Relaxed structures: GaSb/In0.1875Al0.8125As0.25Sb0.75 on GaSb(001)

Each layer is strained to the substrate's lattice, and an alloy is one quasirandom cell.

A superlattice of the two layers (Al19As6Ga24In5Sb42), relaxed in r2SCAN:
96
Lattice="8.6394 0 0 0 8.6394 0 0 0 36.6362" pbc="T T T"
Ga 0.023 0.09 0.716
Ga 0.054 4.214 0.671
Ga 4.313 0.011 0.805
Ga 4.278 4.303 0.798
Sb 6.513 4.306 2.216
Sb 2.145 0.03 2.302
Sb 6.508 0.012 2.264
Sb 2.134 4.285 2.311
Ga 6.491 2.172 3.788
Ga 2.132 6.481 3.789
Ga 6.514 6.466 3.763
Ga 2.156 2.155 3.854
Sb 4.338 2.164 5.333
Sb 8.627 2.162 5.348
Sb 4.329 6.475 5.284
Sb 8.636 6.477 5.339
Ga 4.324 4.33 6.846
Ga 4.327 8.629 6.839
Ga 8.635 -0.001 6.861
Ga 8.637 4.321 6.866
Sb 2.163 -0.001 8.376
Sb 2.164 4.323 8.38
Sb 6.477 4.324 8.383
Sb 6.478 8.637 8.38
Ga 2.158 2.162 9.909
Ga 6.48 2.159 9.904
Ga 2.156 6.48 9.909
Ga 6.481 6.482 9.903
Sb 4.324 2.158 11.429
Sb 8.633 2.166 11.446
Sb 4.325 6.485 11.42
Sb 8.631 6.475 11.437
Ga 4.333 4.325 12.938
Ga 8.621 4.328 12.988
Ga 4.322 8.637 12.952
Ga 8.634 8.633 12.963
Sb 2.183 4.336 14.455
Sb 6.449 4.328 14.525
Sb 2.163 8.627 14.472
Sb 6.472 8.637 14.494
Ga 2.175 2.17 15.948
Ga 6.454 2.143 16.037
Ga 2.191 6.473 16.011
Ga 6.442 6.504 16.06
Sb 0.036 2.217 17.471
Sb 0.019 6.427 17.502
Sb 4.268 2.126 17.551
Sb 4.29 6.522 17.636
Al 0.031 4.312 19.07
Al 4.29 4.286 19.079
In 0.114 0.012 19.171
Al 4.181 0.047 19.229
Sb 6.485 4.213 20.56
Sb 6.41 0.11 20.677
Sb 2.16 4.319 20.664
As 2.225 0.033 20.785
Al 2.19 6.573 22.136
Al 2.093 2.105 22.196
In 6.444 6.447 22.206
Al 6.576 2.195 22.275
As 0.03 2.236 23.626
Sb 4.314 2.165 23.71
Sb 0.101 6.409 23.746
Sb 4.212 6.494 23.854
In 0.006 0.128 25.244
Al 0.03 4.174 25.199
Al 4.31 0.061 25.326
Al 4.295 4.276 25.303
Sb 2.146 4.241 26.823
Sb 6.493 4.259 26.801
Sb 2.223 0.066 26.93
Sb 6.413 0.059 26.916
Al 2.178 6.444 28.3
Al 6.456 6.458 28.322
Al 2.174 2.19 28.498
Al 6.45 2.183 28.509
As 0.016 2.228 29.763
Sb 0.01 6.401 29.797
As 4.282 2.159 29.87
Sb 4.301 6.476 29.915
In 0.093 0.098 31.338
Al 0.025 4.185 31.253
Al 4.295 4.172 31.315
Al 4.202 0.145 31.364
Sb 6.507 4.152 32.781
As 2.237 0.071 32.911
Sb 6.399 0.142 32.852
Sb 2.137 4.27 32.866
Al 2.179 6.591 34.243
In 6.467 6.449 34.331
Al 2.082 2.073 34.41
Al 6.598 2.163 34.523
As 0.047 2.126 35.883
Sb 4.31 2.155 35.908
Sb 0.111 6.499 35.896
Sb 4.214 6.48 35.942
